Relaxed structures from a DFT study of Mg in place of Hf paired with a vacancy of O at the 180° domain wall on (010) in polar orthorhombic (Pca21) Hf0.5Zr0.5O2

They can include metastable forms and reference structures, such as a clean host or a free molecule. Learned potentials proposed many of the starting structures, and made any amorphous part.

The defect with the wall at one place (Hf27MgO111Zr28), relaxed in r2SCAN+rVV10:
167
Lattice="5.0629 5.2509 0 -5.0629 5.2509 0 0.001 0.0001 35.2089" pbc="T T T"
O -1.217 1.373 0.22
O -3.765 6.505 0.224
O 1.298 6.505 0.224
O -1.217 6.625 0.22
Hf 0.078 2.806 1.147
Hf 0.079 8.057 1.147
Zr -2.455 5.077 1.154
Zr 2.608 5.077 1.155
O -3.107 3.277 2.109
O 1.955 3.277 2.109
O -0.565 4.56 2.138
O -0.565 9.811 2.138
O -0.547 1.937 2.878
O -3.089 5.907 2.903
O 1.974 5.907 2.904
O -0.547 7.188 2.878
Zr -2.417 7.715 3.845
Zr 2.645 7.715 3.845
Hf 0.113 0.179 3.85
Hf 0.113 5.431 3.85
O -1.143 3.867 4.823
O -3.689 4.028 4.82
O 1.373 4.027 4.82
O -1.144 9.118 4.823
O -1.139 1.24 5.228
O -1.14 6.49 5.228
O -3.687 6.656 5.229
O 1.376 6.656 5.231
Hf 0.116 2.808 6.183
Zr -2.416 5.097 6.193
Zr 2.647 5.097 6.193
Hf 0.115 8.059 6.186
O -3.107 3.308 7.168
O 1.954 3.308 7.168
O -0.564 4.552 7.196
O -0.562 9.805 7.194
O -0.558 1.929 7.892
O -3.097 5.935 7.919
O 1.967 5.932 7.921
O -0.555 7.181 7.893
Hf 0.129 0.193 8.886
Hf 0.13 5.436 8.888
Zr -2.403 7.732 8.882
Zr 2.666 7.729 8.879
O -1.122 3.866 9.863
O -3.669 4.046 9.863
O 1.391 4.045 9.866
O -1.124 9.131 9.861
O -1.118 1.25 10.271
O -1.119 6.505 10.258
O -3.668 6.675 10.259
O 1.398 6.675 10.264
Hf 0.133 2.817 11.241
Zr -2.391 5.109 11.228
Zr 2.664 5.114 11.236
Hf 0.142 8.083 11.207
O -3.096 3.324 12.223
O 1.978 3.317 12.202
O -0.525 4.578 12.212
O -0.542 9.819 12.236
O -3.093 5.938 12.934
O -0.541 7.195 12.915
O -0.548 1.947 12.972
O 1.997 5.953 12.964
Hf 0.137 0.201 13.938
Hf 0.135 5.489 13.918
Zr -2.35 7.73 13.892
Zr 2.649 7.754 13.947
O -1.109 3.936 14.841
O -3.667 4.081 14.942
O 1.404 4.061 14.873
O -1.119 9.152 14.891
O -3.637 6.697 15.234
O -1.118 6.498 15.313
O 1.389 6.701 15.287
O -1.088 1.332 15.428
Hf 0.221 2.914 16.071
Zr -2.434 5.123 16.339
Hf 0.108 8.097 16.321
Zr 2.704 5.104 16.356
O -3.133 3.304 17.282
O 1.886 3.338 17.255
O -0.645 4.312 17.348
O -0.633 9.815 17.311
O -3.28 6.005 17.91
O -0.639 7.075 17.927
O 1.895 5.977 17.986
Mg -4.914 5.242 19.043
Hf 0.066 5.375 18.985
Zr -2.483 7.652 18.992
Zr 2.455 7.74 19.093
O -1.202 3.818 19.909
O 1.321 3.985 19.908
O -3.758 3.945 19.981
O -1.235 8.981 20.012
O -1.182 1.254 20.087
O -1.186 6.403 20.312
O -3.699 6.611 20.392
O 1.293 6.577 20.386
Hf 0.077 2.746 21.266
Zr -2.49 5.055 21.321
Zr 2.663 5.054 21.261
Hf 0.034 8.013 21.326
O 1.923 3.277 22.262
O -0.6 4.516 22.27
O 1.918 8.497 22.27
O -0.576 9.8 22.277
O -0.621 1.877 22.969
O 1.933 5.864 23.031
O -0.62 7.148 23.033
O -3.139 5.872 23.071
Hf 0.053 0.155 24.011
Hf 0.058 5.387 23.978
Zr -2.491 7.682 23.991
Zr 2.579 7.663 23.985
O 1.277 3.86 24.943
O -1.235 3.965 24.931
O 3.824 3.974 24.935
O 1.277 9.107 24.937
O 1.302 1.355 25.385
O -1.207 6.476 25.385
O 3.859 6.485 25.377
O 1.307 6.596 25.373
Hf 0.014 2.787 26.315
Zr -2.511 5.053 26.311
Zr 2.547 5.056 26.316
Hf 0.014 8.027 26.305
O -1.858 3.255 27.268
O 0.664 4.54 27.299
O -1.861 8.503 27.265
O 0.66 9.789 27.293
O 0.651 1.918 28.045
O 0.654 7.167 28.039
O -1.87 5.88 28.066
O 3.197 5.883 28.064
Hf 0.004 0.157 29.01
Hf 0.001 5.41 29.014
Zr -2.53 7.688 29.006
Zr 2.534 7.689 29.008
O 1.265 3.85 29.976
O -1.252 3.997 29.973
O 3.811 3.998 29.972
O 1.265 9.1 29.975
O -1.255 1.374 30.394
O -3.802 6.473 30.392
O 1.261 6.474 30.391
O -1.255 6.626 30.395
Hf 0.008 2.787 31.341
Zr 2.539 5.07 31.349
Hf 0.007 8.039 31.341
Zr -2.524 5.07 31.35
O -1.855 3.268 32.302
O 0.662 4.548 32.326
O -1.854 8.519 32.302
O 0.662 9.799 32.326
O 0.676 1.929 33.072
O -1.848 5.889 33.1
O 3.215 5.889 33.1
O 0.676 7.179 33.071
Hf 0.033 0.176 34.045
Hf 0.034 5.427 34.045
Zr -2.497 7.696 34.041
Zr 2.567 7.696 34.041
O -1.189 3.88 34.985
O -3.735 3.997 34.985
O 1.328 3.997 34.985
O -1.189 9.131 34.985
